Relaxed structures from a DFT study of HMe-amd adsorbed on Ni-terminated δ-Ni2Si(100) (axes b < a < c)

They can include metastable forms and reference structures, such as a clean host or a free molecule. Learned potentials proposed many of the starting structures, and made any amorphous part.

A slab (C4H10N2Ni48Si24), relaxed in rev-vdW-DF2 with the first 32 atoms held:
88
Lattice="10.2355 0 0 -0.551 10.2207 0 0 0 25" pbc="T T F"
Ni 0.311 1.679 6
Ni 7.85 4.234 6
Ni 5.154 6.789 6
Ni 2.457 9.344 6
Ni 4.737 0.949 6.646
Ni 2.041 3.504 6.646
Ni 9.58 6.059 6.646
Ni 6.883 8.614 6.646
Si 9.008 0.055 6.872
Si 6.311 2.61 6.872
Si 3.615 5.165 6.872
Si 0.918 7.72 6.872
Si 2.542 1.332 7.232
Si -0.155 3.887 7.232
Si 7.384 6.443 7.232
Si 4.687 8.998 7.232
Ni 8.507 2.226 7.459
Ni 5.81 4.782 7.459
Ni 3.114 7.337 7.459
Ni 0.417 9.892 7.459
Ni 6.777 0.401 8.104
Ni 4.081 2.956 8.104
Ni 1.384 5.511 8.104
Ni 8.923 8.067 8.104
Ni 0.762 2.154 8.508
Ni 8.3 4.709 8.508
Ni 5.604 7.264 8.508
Ni 2.907 9.819 8.508
Ni 9.268 0.329 9.154
Ni 6.571 2.884 9.154
Ni 3.874 5.439 9.154
Ni 1.178 7.994 9.154
Si 4.987 1.221 9.265
Si 7.157 8.88 9.35
Si 2.292 3.784 9.355
Si 9.841 6.333 9.357
Si 8.736 2.456 9.79
Si 6.036 5.027 9.774
Si 3.337 7.572 9.794
Si 0.633 10.13 9.797
Ni 2.763 1.58 9.908
Ni 0.079 4.134 9.939
Ni 7.622 6.686 9.939
Ni 4.93 9.245 9.87
Ni 1.803 5.953 10.538
Ni 9.342 8.504 10.54
Ni 7.218 0.794 10.596
Ni 4.462 3.41 10.559
Ni 0.352 1.733 11.043
Ni 7.903 4.279 11.033
Ni 5.201 6.841 11.034
Ni 2.464 9.366 11.068
Ni 4.699 0.914 11.461
Ni 2.042 3.469 11.599
Ni 9.571 6.046 11.589
Ni 6.859 8.609 11.591
Si 6.278 2.561 11.951
Si 4.658 8.988 12.148
Si 2.532 1.304 12.239
Ni 8.498 2.209 12.245
Ni 5.795 4.771 12.191
Ni 3.1 7.287 12.234
Ni 0.351 9.881 12.235
Si -0.155 3.877 12.272
Si 3.552 5.063 12.31
Si 7.376 6.437 12.272
Si 0.863 7.666 12.303
Si 8.335 10.206 12.373
Ni 4.117 2.857 12.95
Ni 1.357 5.478 12.909
Ni 8.89 8.032 12.91
Ni 6.647 0.447 13.003
H 5.964 2.707 14.496
N 5.831 0.342 14.794
N 5.001 2.524 14.823
H 4.492 8.591 15.047
H 6.261 8.739 15.083
C 4.954 1.18 15.268
H 4.888 4.535 15.36
C 5.329 9.222 15.397
C 4.588 3.57 15.787
H 3.498 3.577 15.902
H 2.957 1.425 15.986
H 3.019 9.983 16.093
C 3.845 0.817 16.206
H 5.304 9.277 16.497
H 5.069 3.432 16.77
H 4.121 0.991 17.26

A slab (C4H10N2Ni48Si24), relaxed in rev-vdW-DF2 with the first 32 atoms held:
88
Lattice="10.2355 0 0 -0.551 10.2207 0 0 0 25" pbc="T T F"
Ni 0.311 1.679 6
Ni 7.85 4.234 6
Ni 5.154 6.789 6
Ni 2.457 9.344 6
Ni 4.737 0.949 6.646
Ni 2.041 3.504 6.646
Ni 9.58 6.059 6.646
Ni 6.883 8.614 6.646
Si 9.008 0.055 6.872
Si 6.311 2.61 6.872
Si 3.615 5.165 6.872
Si 0.918 7.72 6.872
Si 2.542 1.332 7.232
Si -0.155 3.887 7.232
Si 7.384 6.443 7.232
Si 4.687 8.998 7.232
Ni 8.507 2.226 7.459
Ni 5.81 4.782 7.459
Ni 3.114 7.337 7.459
Ni 0.417 9.892 7.459
Ni 6.777 0.401 8.104
Ni 4.081 2.956 8.104
Ni 1.384 5.511 8.104
Ni 8.923 8.067 8.104
Ni 0.762 2.154 8.508
Ni 8.3 4.709 8.508
Ni 5.604 7.264 8.508
Ni 2.907 9.819 8.508
Ni 9.268 0.329 9.154
Ni 6.571 2.884 9.154
Ni 3.874 5.439 9.154
Ni 1.178 7.994 9.154
Si 5.001 1.214 9.347
Si 2.299 3.769 9.272
Si 9.831 6.346 9.348
Si 7.144 8.888 9.358
Si 8.735 2.461 9.79
Si 6.038 5.021 9.773
Si 3.333 7.579 9.788
Si 0.642 10.123 9.797
Ni 2.776 1.568 9.912
Ni 0.081 4.142 9.877
Ni 7.617 6.691 9.941
Ni 4.923 9.245 9.939
Ni 7.199 0.842 10.535
Ni 9.339 8.511 10.541
Ni 4.503 3.361 10.577
Ni 1.766 5.965 10.571
Ni 7.9 4.278 11.027
Ni 5.194 6.845 11.035
Ni 2.505 9.388 11.043
Ni 0.343 1.7 11.066
Ni 2.02 3.464 11.474
Ni 4.699 0.946 11.59
Ni 9.581 6.044 11.588
Ni 6.869 8.601 11.592
Si 3.57 5.121 12.003
Ni 8.469 2.2 12.233
Si 6.231 2.537 12.23
Si -0.187 3.867 12.155
Ni 5.809 4.769 12.179
Ni 3.092 7.319 12.232
Ni 0.408 9.841 12.235
Si 2.531 1.329 12.251
Si 7.387 6.436 12.271
Si 4.671 8.995 12.272
Si 8.402 10.209 12.307
Si 0.858 7.613 12.371
Ni 6.739 0.373 12.9
Ni 8.894 8.032 12.918
Ni 4.021 2.994 13.009
Ni 1.409 5.393 12.953
H 1.71 3.403 14.284
N 1.716 4.337 14.726
N 3.971 3.771 14.822
H 5.842 4.76 15.031
H 9.921 4.09 15.156
H 5.867 2.999 15.252
C 3.012 4.531 15.264
C 5.287 3.906 15.46
C 0.578 4.475 15.666
H 0.404 5.532 15.9
H 2.429 6.433 16.044
H 4.172 6.108 16.14
C 3.178 5.655 16.241
H 0.749 3.905 16.594
H 5.201 4.033 16.55
H 3.058 5.316 17.283

A slab (C4H10N2Ni48Si24), relaxed in rev-vdW-DF2 with the first 32 atoms held:
88
Lattice="10.2355 0 0 -0.551 10.2207 0 0 0 25" pbc="T T F"
Ni 0.311 1.679 6
Ni 7.85 4.234 6
Ni 5.154 6.789 6
Ni 2.457 9.344 6
Ni 4.737 0.949 6.646
Ni 2.041 3.504 6.646
Ni 9.58 6.059 6.646
Ni 6.883 8.614 6.646
Si 9.008 0.055 6.872
Si 6.311 2.61 6.872
Si 3.615 5.165 6.872
Si 0.918 7.72 6.872
Si 2.542 1.332 7.232
Si -0.155 3.887 7.232
Si 7.384 6.443 7.232
Si 4.687 8.998 7.232
Ni 8.507 2.226 7.459
Ni 5.81 4.782 7.459
Ni 3.114 7.337 7.459
Ni 0.417 9.892 7.459
Ni 6.777 0.401 8.104
Ni 4.081 2.956 8.104
Ni 1.384 5.511 8.104
Ni 8.923 8.067 8.104
Ni 0.762 2.154 8.508
Ni 8.3 4.709 8.508
Ni 5.604 7.264 8.508
Ni 2.907 9.819 8.508
Ni 9.268 0.329 9.154
Ni 6.571 2.884 9.154
Ni 3.874 5.439 9.154
Ni 1.178 7.994 9.154
Si 4.987 1.221 9.264
Si 2.292 3.784 9.354
Si 9.841 6.333 9.356
Si 7.157 8.88 9.35
Si 8.735 2.455 9.79
Si 6.036 5.026 9.774
Si 3.337 7.572 9.794
Si 0.632 10.13 9.797
Ni 2.763 1.58 9.907
Ni 0.079 4.134 9.939
Ni 7.622 6.686 9.939
Ni 4.93 9.245 9.87
Ni 1.803 5.953 10.538
Ni 9.342 8.503 10.54
Ni 7.218 0.794 10.597
Ni 4.463 3.41 10.559
Ni 0.352 1.732 11.043
Ni 7.903 4.279 11.033
Ni 5.2 6.841 11.034
Ni 2.463 9.366 11.068
Ni 4.699 0.914 11.46
Ni 2.042 3.469 11.597
Ni 9.571 6.046 11.589
Ni 6.858 8.609 11.591
Si 6.277 2.56 11.955
Si 4.657 8.987 12.147
Si 2.531 1.304 12.237
Ni 8.497 2.208 12.245
Ni 5.795 4.77 12.191
Ni 3.099 7.287 12.233
Ni 0.35 9.881 12.235
Si -0.155 3.877 12.271
Si 3.551 5.063 12.309
Si 7.376 6.436 12.271
Si 0.863 7.666 12.303
Si 8.334 10.205 12.375
Ni 4.115 2.857 12.948
Ni 1.356 5.478 12.908
Ni 8.889 8.031 12.91
Ni 6.645 0.446 13.004
H 5.953 2.708 14.505
N 5.822 0.34 14.793
N 4.989 2.521 14.824
H 4.486 8.587 15.042
H 6.254 8.737 15.082
C 4.942 1.174 15.264
H 4.86 4.53 15.365
C 5.32 9.218 15.395
C 4.564 3.562 15.788
H 2.932 1.4 15.947
H 3.473 3.562 15.895
H 3.016 9.969 16.093
C 3.825 0.808 16.192
H 5.293 9.272 16.494
H 5.039 3.425 16.773
H 4.082 1.005 17.247

A slab (C4H10N2Ni48Si24), relaxed in rev-vdW-DF2 with the first 32 atoms held:
88
Lattice="10.2355 0 0 -0.551 10.2207 0 0 0 25" pbc="T T F"
Ni 0.311 1.679 6
Ni 7.85 4.234 6
Ni 5.154 6.789 6
Ni 2.457 9.344 6
Ni 4.737 0.949 6.646
Ni 2.041 3.504 6.646
Ni 9.58 6.059 6.646
Ni 6.883 8.614 6.646
Si 9.008 0.055 6.872
Si 6.311 2.61 6.872
Si 3.615 5.165 6.872
Si 0.918 7.72 6.872
Si 2.542 1.332 7.232
Si -0.155 3.887 7.232
Si 7.384 6.443 7.232
Si 4.687 8.998 7.232
Ni 8.507 2.226 7.459
Ni 5.81 4.782 7.459
Ni 3.114 7.337 7.459
Ni 0.417 9.892 7.459
Ni 6.777 0.401 8.104
Ni 4.081 2.956 8.104
Ni 1.384 5.511 8.104
Ni 8.923 8.067 8.104
Ni 0.762 2.154 8.508
Ni 8.3 4.709 8.508
Ni 5.604 7.264 8.508
Ni 2.907 9.819 8.508
Ni 9.268 0.329 9.154
Ni 6.571 2.884 9.154
Ni 3.874 5.439 9.154
Ni 1.178 7.994 9.154
Si 5.004 1.22 9.334
Si 2.295 3.782 9.318
Si 7.146 8.886 9.344
Si 9.836 6.335 9.351
Si 8.728 2.465 9.79
Si 6.031 5.009 9.792
Si 3.339 7.578 9.784
Si 0.641 10.13 9.793
Ni 2.778 1.581 9.897
Ni 0.075 4.135 9.923
Ni 7.614 6.686 9.931
Ni 4.925 9.242 9.919
Ni 7.197 0.836 10.534
Ni 1.795 5.959 10.53
Ni 9.343 8.507 10.538
Ni 4.486 3.369 10.604
Ni 7.896 4.279 11.038
Ni 5.191 6.828 11.039
Ni 2.494 9.383 11.046
Ni 0.333 1.718 11.053
Ni 2.019 3.478 11.54
Ni 4.709 0.925 11.56
Ni 9.557 6.039 11.584
Ni 6.872 8.592 11.572
Si 2.513 1.325 12.194
Ni 8.456 2.202 12.225
Ni 5.797 4.756 12.21
Si 3.556 5.091 12.177
Ni 3.083 7.306 12.217
Si 4.68 8.967 12.235
Ni 0.39 9.86 12.225
Si 6.212 2.532 12.296
Si -0.172 3.863 12.253
Si 7.37 6.429 12.266
Si 0.845 7.646 12.309
Si 8.391 10.21 12.294
Ni 6.731 0.355 12.891
Ni 1.358 5.461 12.88
Ni 8.884 8.032 12.91
Ni 4.02 2.923 13.026
H 4.237 0.62 14.218
N 3.733 2.903 14.948
H 3.188 8.774 14.954
N 3.786 0.61 15.142
H 4.279 4.915 15.133
H 2.549 4.609 15.391
C 3.565 4.21 15.58
C 3.508 1.823 15.665
C 2.876 9.533 15.685
H 1.788 9.43 15.822
H 3.388 9.324 16.638
H 3.741 4.187 16.666
C 2.941 1.874 17.058
H 2.107 2.585 17.108
H 2.58 0.892 17.378
H 3.707 2.203 17.778

A slab (C4H10N2Ni48Si24), relaxed in rev-vdW-DF2 with the first 32 atoms held:
88
Lattice="10.2355 0 0 -0.551 10.2207 0 0 0 25" pbc="T T F"
Ni 0.311 1.679 6
Ni 7.85 4.234 6
Ni 5.154 6.789 6
Ni 2.457 9.344 6
Ni 4.737 0.949 6.646
Ni 2.041 3.504 6.646
Ni 9.58 6.059 6.646
Ni 6.883 8.614 6.646
Si 9.008 0.055 6.872
Si 6.311 2.61 6.872
Si 3.615 5.165 6.872
Si 0.918 7.72 6.872
Si 2.542 1.332 7.232
Si -0.155 3.887 7.232
Si 7.384 6.443 7.232
Si 4.687 8.998 7.232
Ni 8.507 2.226 7.459
Ni 5.81 4.782 7.459
Ni 3.114 7.337 7.459
Ni 0.417 9.892 7.459
Ni 6.777 0.401 8.104
Ni 4.081 2.956 8.104
Ni 1.384 5.511 8.104
Ni 8.923 8.067 8.104
Ni 0.762 2.154 8.508
Ni 8.3 4.709 8.508
Ni 5.604 7.264 8.508
Ni 2.907 9.819 8.508
Ni 9.268 0.329 9.154
Ni 6.571 2.884 9.154
Ni 3.874 5.439 9.154
Ni 1.178 7.994 9.154
Si 4.989 1.222 9.261
Si 2.292 3.786 9.356
Si 9.841 6.333 9.356
Si 7.157 8.88 9.351
Si 8.734 2.455 9.787
Si 6.033 5.024 9.776
Si 3.336 7.57 9.796
Si 0.633 10.129 9.796
Ni 2.767 1.581 9.9
Ni 0.076 4.134 9.94
Ni 7.622 6.686 9.938
Ni 4.929 9.245 9.867
Ni 1.801 5.951 10.539
Ni 9.341 8.504 10.54
Ni 7.21 0.798 10.596
Ni 4.459 3.406 10.569
Ni 0.361 1.733 11.036
Ni 7.897 4.276 11.04
Ni 5.203 6.848 11.03
Ni 2.464 9.361 11.072
Ni 4.702 0.913 11.454
Ni 2.041 3.472 11.6
Ni 9.57 6.046 11.587
Ni 6.858 8.612 11.594
Si 6.274 2.562 11.993
Si 4.657 8.984 12.144
Si 2.531 1.302 12.219
Ni 8.503 2.199 12.222
Ni 5.784 4.779 12.184
Ni 3.102 7.279 12.237
Ni 0.349 9.881 12.237
Si -0.159 3.877 12.273
Si 3.545 5.053 12.343
Si 7.376 6.437 12.269
Si 0.865 7.667 12.301
Si 8.334 10.2 12.383
Ni 1.35 5.479 12.912
Ni 8.892 8.028 12.912
Ni 6.642 0.449 13.005
Ni 4.131 2.844 12.957
N 5.793 0.349 14.802
H 6.822 2.828 14.771
N 4.736 2.461 14.902
H 4.566 8.545 15.006
H 5.815 4.265 15.076
H 6.322 8.799 15.112
C 4.776 1.062 15.186
C 5.956 3.206 15.326
H 3.923 2.859 15.382
C 5.35 9.223 15.389
H 2.727 9.767 15.481
H 2.733 1.198 15.849
C 3.587 0.51 15.914
H 6.123 3.077 16.409
H 5.275 9.267 16.488
H 3.814 0.34 16.98
